Relaxed structures: P42/mnm NiF2(101) on P21212 As2SO6(001)

2 cells of NiF2(101) on 1 of As2SO6(001), with [010] along [100]; the film is strained by +3.6% and −0.1% in the plane and −1.0% along its normal. The learned potential PET-MAD placed the film on the substrate, for up to three pairs of terminations. DFT then relaxed up to 6 Å on each side of the interface, with the rest of the substrate held and the rest of the film rigid, and the same atoms of each slab alone.

The strained slab of P42/mnm NiF2(101) alone (64 F and 32 Ni atoms), relaxed in r2SCAN+rVV10:
96
Lattice="4.6138 0 0 0 11.4766 0 0 0 33.6" pbc="T T F"
F 2.633 0.228 7.293
F 2.236 3.101 7.3
F 2.627 5.963 7.297
F 2.245 8.835 7.293
Ni 1.397 1.529 8.03
Ni 3.476 4.399 8.038
Ni 1.396 7.271 8.031
Ni 3.48 10.139 8.025
F 4.528 2.747 8.701
F 0.343 5.627 8.7
F 4.528 8.493 8.698
F 0.347 11.358 8.697
F 2.212 1.403 9.811
F 2.665 4.274 9.82
F 2.204 7.147 9.814
F 2.669 10.015 9.805
Ni 3.613 2.639 10.499
Ni 1.261 5.509 10.495
Ni 3.612 8.379 10.495
Ni 1.263 11.245 10.495
F 4.514 1.006 11.242
F 0.363 3.877 11.244
F 4.512 6.745 11.241
F 0.365 9.613 11.243
F 2.678 2.557 12.268
F 2.192 5.43 12.265
F 2.682 8.299 12.267
F 2.196 11.165 12.263
Ni 3.592 0.92 13.007
Ni 1.285 3.789 13.007
Ni 3.592 6.658 13.007
Ni 1.285 9.527 13.007
F 0.364 2.147 13.765
F 4.512 5.017 13.764
F 0.364 7.885 13.765
F 4.512 10.755 13.764
F 2.671 0.811 14.773
F 2.207 3.68 14.774
F 2.671 6.549 14.773
F 2.207 9.419 14.774
Ni 1.285 2.04 15.532
Ni 3.592 4.909 15.531
Ni 1.285 7.778 15.532
Ni 3.592 10.647 15.531
F 0.364 0.398 16.29
F 4.512 3.268 16.288
F 0.364 6.136 16.29
F 4.512 9.006 16.288
F 2.207 1.932 17.298
F 2.671 4.8 17.297
F 2.207 7.67 17.298
F 2.671 10.539 17.297
Ni 1.285 0.291 18.056
Ni 3.592 3.16 18.055
Ni 1.285 6.03 18.056
Ni 3.592 8.899 18.055
F 4.512 1.519 18.813
F 0.364 4.387 18.814
F 4.512 7.258 18.813
F 0.364 10.126 18.814
F 2.207 0.183 19.822
F 2.671 3.052 19.821
F 2.207 5.921 19.822
F 2.671 8.79 19.821
Ni 3.592 1.411 20.58
Ni 1.285 4.281 20.58
Ni 3.592 7.15 20.58
Ni 1.285 10.019 20.58
F 0.364 2.639 21.338
F 4.512 5.509 21.337
F 0.364 8.377 21.338
F 4.512 11.247 21.337
F 2.666 1.324 22.333
F 2.206 4.191 22.334
F 2.666 7.062 22.333
F 2.206 9.929 22.334
Ni 1.31 2.562 23.089
Ni 3.564 5.432 23.087
Ni 1.31 8.3 23.089
Ni 3.564 11.171 23.087
F 0.349 0.937 23.777
F 4.526 3.807 23.774
F 0.349 6.675 23.777
F 4.526 9.545 23.774
F 2.226 2.45 24.895
F 2.651 5.321 24.893
F 2.226 8.189 24.895
F 2.651 11.059 24.893
Ni 1.139 0.778 25.548
Ni 3.739 3.648 25.546
Ni 1.139 6.516 25.548
Ni 3.739 9.386 25.546
F 4.577 2.108 26.307
F 0.3 4.978 26.311
F 4.577 7.846 26.307
F 0.3 10.716 26.311
